Relaxed crystal structures

Hf3Bi2Sb (Cmcm), relaxed in r2SCAN:
{"group": "Cmcm", "cell": {"a": 3.776, "b": 10.674, "c": 14.291}, "sites": [["Hf", "4c", 0, 0.108, 0.25], ["Hf", "8f", 0, 0.4271, 0.1127], ["Bi", "8f", 0, 0.1414, 0.0499], ["Sb", "4c", 0, 0.8224, 0.25]]}

CdBiSb (P1), relaxed in r2SCAN:
{"group": "P1", "cell": {"a": 4.66, "b": 6.66, "c": 6.645, "alpha": 100.75, "beta": 107.08, "gamma": 100.57}, "sites": [["Cd", "1a", 0, 0, 0], ["Cd", "1a", -0.0535, 0.4761, 0.0066], ["Bi", "1a", 0.2138, 0.2447, 0.6968], ["Bi", "1a", 0.2078, 0.7082, 0.698], ["Sb", "1a", 0.6654, 0.0354, 0.2866], ["Sb", "1a", 0.6413, 0.6042, 0.3003]]}

Ga2BiSb (I-42d), relaxed in r2SCAN:
{"group": "I-42d", "cell": {"a": 6.243, "c": 12.474}, "sites": [["Ga", "8d", 0.2604, 0.25, 0.125], ["Bi", "4a", 0, 0, 0], ["Sb", "4b", 0, 0, 0.5]]}

IrBiSb (P21/c), relaxed in r2SCAN:
{"group": "P2_1/c", "cell": {"a": 6.804, "b": 6.716, "c": 6.877, "beta": 114.97}, "sites": [["Ir", "4e", 0.2182, 0.0074, 0.2076], ["Bi", "4e", 0.351, 0.6362, 0.1263], ["Sb", "4e", 0.1524, 0.1391, 0.8278]]}

Bi2SbTe (R-3m), relaxed in r2SCAN:
{"group": "R-3m", "cell": {"a": 4.498, "c": 22.526}, "sites": [["Bi", "6c", 0, 0, 0.2536], ["Sb", "3a", 0, 0, 0], ["Te", "3b", 0, 0, 0.5]]}

Au2BiSb3 (R-3), relaxed in r2SCAN:
{"group": "R-3", "cell": {"a": 9.715, "c": 11.51}, "sites": [["Au", "3a", 0, 0, 0], ["Au", "9e", 0.5, 0, 0], ["Bi", "6c", 0, 0, 0.3691], ["Sb", "18f", 0.0041, 0.2529, 0.8758]]}

La8Bi3Sb3 (C2), relaxed in r2SCAN:
{"group": "C2", "cell": {"a": 13.893, "b": 9.823, "c": 9.812, "beta": 134.88}, "sites": [["La", "4c", 0.0726, 0, 0.3939], ["La", "4c", 0.0742, 0.3634, 0.259], ["La", "4c", 0.175, 0.6102, 0.7406], ["La", "4c", 0.1812, 0.7534, 0.1138], ["Bi", "2a", 0, 0.0603, 0], ["Bi", "4c", 0.2484, 0.4313, 0.1215], ["Sb", "2b", 0, 0.3038, 0.5], ["Sb", "4c", 0.1237, 0.6824, 0.3722]]}

Sr6La2Bi3Sb3 (C2), relaxed in r2SCAN:
{"group": "C2", "cell": {"a": 14.245, "b": 10.009, "c": 10.028, "beta": 135.2}, "sites": [["La", "4c", 0.0713, 0, 0.3876], ["Sr", "4c", 0.0671, 0.3646, 0.25], ["Sr", "4c", 0.175, 0.6068, 0.7462], ["Sr", "4c", 0.1791, 0.7511, 0.1097], ["Bi", "2a", 0, 0.0564, 0], ["Bi", "4c", 0.2593, 0.4317, 0.1385], ["Sb", "2b", 0, 0.2941, 0.5], ["Sb", "4c", 0.1305, 0.6852, 0.382]]}
